Relaxed surfaces of CaNi2 (Fd-3m)

Miller indices refer to the conventional cell with roughly a = 7.2 Å. A slab's termination, or an adsorbate's site, needn't be the most stable one. Unless it was free, the lattice is the bulk crystal's, which may come from another functional.

A (111) slab (12 Ca and 24 Ni atoms, net moment 7.8 μB), relaxed in r2SCAN:
36
Lattice="5.0345 0 0 0 8.7199 0 0 0 27.3518" pbc="T T F"
Ni 1.259 0.729 7.836
Ca 3.776 2.254 7.789
Ca 1.259 6.476 7.889
Ni 1.259 2.267 9.536
Ni 2.52 4.382 9.605
Ni 5.032 4.382 9.605
Ni 3.776 6.515 9.631
Ni 2.558 8.669 9.56
Ni 4.994 8.669 9.56
Ca 3.776 2.177 11.037
Ca 1.259 6.542 11.096
Ni 1.259 3.641 11.62
Ni 3.776 7.986 11.645
Ca 1.259 0.732 12.12
Ca 3.776 5.082 12.15
Ni 3.776 0.727 13.676
Ni 0.001 2.9 13.654
Ni 2.517 2.9 13.654
Ni 1.259 5.087 13.676
Ni 0.001 7.273 13.698
Ni 2.517 7.273 13.698
Ca 1.259 0.721 15.232
Ca 3.776 5.092 15.202
Ni 3.776 2.188 15.706
Ni 1.259 6.532 15.731
Ca 1.259 3.631 16.256
Ca 3.776 7.996 16.315
Ni 3.776 3.658 17.721
Ni 2.52 5.791 17.746
Ni 5.032 5.791 17.746
Ni 2.558 1.504 17.792
Ni 4.994 1.504 17.792
Ni 1.259 7.906 17.816
Ni 1.259 0.724 19.516
Ca 1.259 3.697 19.463
Ca 3.776 7.919 19.563

A (111) slab (6 Ca and 12 Ni atoms, net moment 3.7 μB), relaxed in r2SCAN with the first 8 atoms held:
18
Lattice="5.0345 0 0 -2.5172 4.36 0 0 0 26.838" pbc="T T F"
Ca 1.259 2.18 11.107
Ni -1.259 3.633 11.621
Ca 3.776 0.727 12.134
Ni 1.259 0.727 13.676
Ni 0 2.907 13.676
Ni 2.517 2.907 13.676
Ca 3.776 0.727 15.217
Ni 1.259 2.18 15.731
Ni 3.776 0.727 7.839
Ca 1.259 2.18 7.762
Ni -1.259 2.218 9.584
Ni -2.484 4.341 9.584
Ni -0.033 4.341 9.584
Ca -1.259 3.633 16.261
Ni 0.004 1.456 17.758
Ni 2.513 1.456 17.758
Ni 1.259 3.629 17.758
Ca -1.259 3.633 19.42

A (100) slab (12 Ca and 24 Ni atoms, net moment 6.3 μB), relaxed in r2SCAN:
36
Lattice="5.0345 0 0 0 10.0689 0 0 0 25.6997" pbc="T T F"
Ni 1.205 1.252 7.789
Ni 3.83 1.252 7.789
Ca 2.517 3.806 8.014
Ca 2.517 8.775 8.014
Ni 0 2.647 9.303
Ni 0 9.93 9.31
Ni 0 5.083 9.444
Ni 0 7.513 9.452
Ca 2.517 1.252 10.145
Ca 2.517 6.298 10.196
Ni 1.302 3.792 11.023
Ni 3.733 3.792 11.023
Ni 1.297 8.794 11.058
Ni 3.737 8.794 11.058
Ca 0 1.244 11.931
Ca 0 6.307 12.025
Ni 2.517 0 12.85
Ni 2.517 2.519 12.817
Ni 2.517 5.034 12.85
Ni 2.517 7.55 12.882
Ca 0 3.762 13.675
Ca 0 8.825 13.769
Ni 1.297 1.274 14.642
Ni 3.737 1.274 14.642
Ni 1.302 6.277 14.676
Ni 3.733 6.277 14.676
Ca 2.517 3.771 15.503
Ca 2.517 8.817 15.555
Ni 0 2.556 16.248
Ni 0 4.986 16.256
Ni 0 0.139 16.39
Ni 0 7.421 16.397
Ca 2.517 1.294 17.686
Ca 2.517 6.263 17.685
Ni 1.205 8.817 17.911
Ni 3.83 8.817 17.911

A (311) slab (20 Ca and 40 Ni atoms, net moment 11.3 μB), relaxed in r2SCAN:
60
Lattice="8.7199 0 0 2.9066 9.6402 0 0 0 25.7535" pbc="T T F"
Ni 3.568 5.487 7.859
Ca 8.252 6.663 7.933
Ca 6.707 1.988 7.965
Ca 3.411 2.745 8.344
Ca 5.01 7.837 8.372
Ni 5.72 4.85 8.718
Ni 8.647 0.052 8.831
Ni 9.333 2.442 8.84
Ni 1.456 4.772 8.775
Ni 2.233 7.255 8.773
Ni 7.447 9.587 8.761
Ni 7.908 4.208 9.597
Ni 9.456 8.965 9.669
Ca 2.211 0.646 10.468
Ca 3.673 5.46 10.494
Ni 5.084 1.156 10.694
Ni 5.765 3.469 10.667
Ni 6.535 5.976 10.659
Ni 7.25 8.27 10.692
Ni 1.487 3.484 10.795
Ni 2.957 8.322 10.793
Ca 7.935 1.557 11.018
Ca 9.42 6.355 10.974
Ni 3.629 2.842 11.781
Ni 5.099 7.671 11.766
Ca 7.969 4.177 12.588
Ca 9.432 8.98 12.609
Ni 1.448 2.185 12.875
Ni 5.802 2.198 12.883
Ni 2.18 4.601 12.877
Ni 2.912 7.017 12.879
Ni 7.278 7.004 12.87
Ni 3.633 9.421 12.877
Ca 3.648 0.222 13.144
Ca 5.111 5.025 13.165
Ni 7.98 1.531 13.988
Ni 9.451 6.36 13.972
Ca 5.145 7.645 14.735
Ca 3.66 2.847 14.78
Ni 1.403 0.88 14.96
Ni 2.873 5.718 14.958
Ni 5.83 0.932 15.062
Ni 6.545 3.226 15.094
Ni 7.315 5.733 15.086
Ni 7.996 8.046 15.059
Ca 9.406 3.742 15.26
Ca 10.869 8.556 15.286
Ni 3.624 0.237 16.085
Ni 5.172 4.994 16.156
Ni 3.747 6.76 16.913
Ni 4.433 9.15 16.923
Ni 2.127 1.947 16.981
Ni 2.904 4.43 16.979
Ni 7.36 4.352 17.035
Ni 8.54 9.255 16.992
Ca 8.069 1.365 17.381
Ca 9.669 6.457 17.41
Ca 4.828 2.539 17.82
Ca 6.373 7.214 17.789
Ni 9.512 3.715 17.894
